Relaxed point defects in PdCu2Be3 (P-3m1)

Each is one defect in a periodic cell, named by the atoms that it adds and removes. Nearby atoms may have rearranged, and its site needn't be the most stable one. Unless it was free, the lattice is the bulk crystal's, which may come from another functional.

One Cu vacancy (Be42Cu27Pd14), relaxed in r2SCAN+rVV10:
83
Lattice="-7.6813 -6.6522 0 -1.9203 9.9783 0 3.8407 0 -9.4895" pbc="T T T"
Pd -3.835 -0.047 -9.476
Pd 0.035 0.031 -9.462
Pd -1.96 3.35 -9.475
Be 0.029 -2.187 -8.658
Be -1.924 1.112 -8.658
Be 1.932 7.716 -8.655
Be -3.842 -2.391 -8.614
Be 2.08 1.191 -8.6
Be -0.041 4.445 -8.649
Be -3.991 4.524 -8.609
Cu -1.942 -1.14 -7.89
Cu -3.855 2.25 -7.883
Cu 0.038 2.213 -7.877
Cu 1.934 5.499 -7.885
Cu -1.969 5.554 -7.89
Cu 0.032 8.9 -7.885
Be -2.041 -3.388 -7.178
Be 2.036 3.255 -7.167
Be -5.757 3.457 -7.167
Be -3.848 0.042 -7.116
Be -0.028 -0.034 -7.11
Be -1.881 3.321 -7.117
Be 0 6.647 -7.126
Cu -0.026 -2.247 -6.363
Cu -5.769 1.145 -6.355
Cu 0.039 4.419 -6.351
Cu -3.842 -2.155 -6.333
Cu -1.915 1.115 -6.347
Cu 1.869 1.077 -6.321
Cu -3.789 4.41 -6.331
Be -3.841 -4.437 -5.856
Be -5.759 -1.09 -5.564
Be -1.922 -1.108 -5.565
Be -3.836 2.228 -5.56
Be -1.894 5.534 -5.57
Be -0.026 8.854 -5.565
Be 0.006 2.218 -5.539
Pd -5.702 -3.355 -4.777
Pd -1.965 -3.362 -4.793
Pd -5.772 3.375 -4.783
Pd -3.843 0.02 -4.748
Pd -0.019 -0.007 -4.741
Pd -1.9 3.328 -4.742
Pd 0.006 6.649 -4.749
Be -5.788 -5.553 -3.88
Be -3.833 -2.2 -3.913
Be -5.766 1.145 -3.918
Be -1.92 1.116 -3.866
Be -3.824 4.419 -3.91
Be 0.044 4.414 -3.906
Be -1.953 7.737 -3.941
Cu -1.927 -1.118 -3.154
Cu -7.692 2.211 -3.151
Cu -3.852 2.218 -3.152
Cu -5.754 5.528 -3.163
Cu -1.909 5.548 -3.154
Cu -5.749 -1.104 -3.15
Cu 0.001 2.226 -3.099
Be -5.743 -3.319 -2.409
Be -7.668 -0.018 -2.37
Be -3.822 0.022 -2.36
Be -0.014 -0.01 -2.383
Be -5.784 3.321 -2.384
Be -1.932 3.332 -2.384
Be -3.835 6.646 -2.404
Cu -5.788 -5.536 -1.573
Cu -7.672 -2.245 -1.571
Cu -3.816 -2.199 -1.62
Cu -5.76 1.111 -1.6
Cu -3.865 4.443 -1.617
Cu -1.915 7.735 -1.621
Cu -1.901 1.132 -1.548
Be -1.921 -1.113 -0.852
Be -5.751 5.547 -0.864
Be -1.928 5.549 -0.853
Be -5.722 -1.075 -0.841
Be -7.666 2.171 -0.84
Be -3.887 2.234 -0.841
Be -7.681 -4.435 -0.679
Pd -5.706 -3.291 -0.047
Pd -1.979 3.354 -0.031
Pd -3.843 6.652 -0.001
Pd -1.909 9.91 -0.035
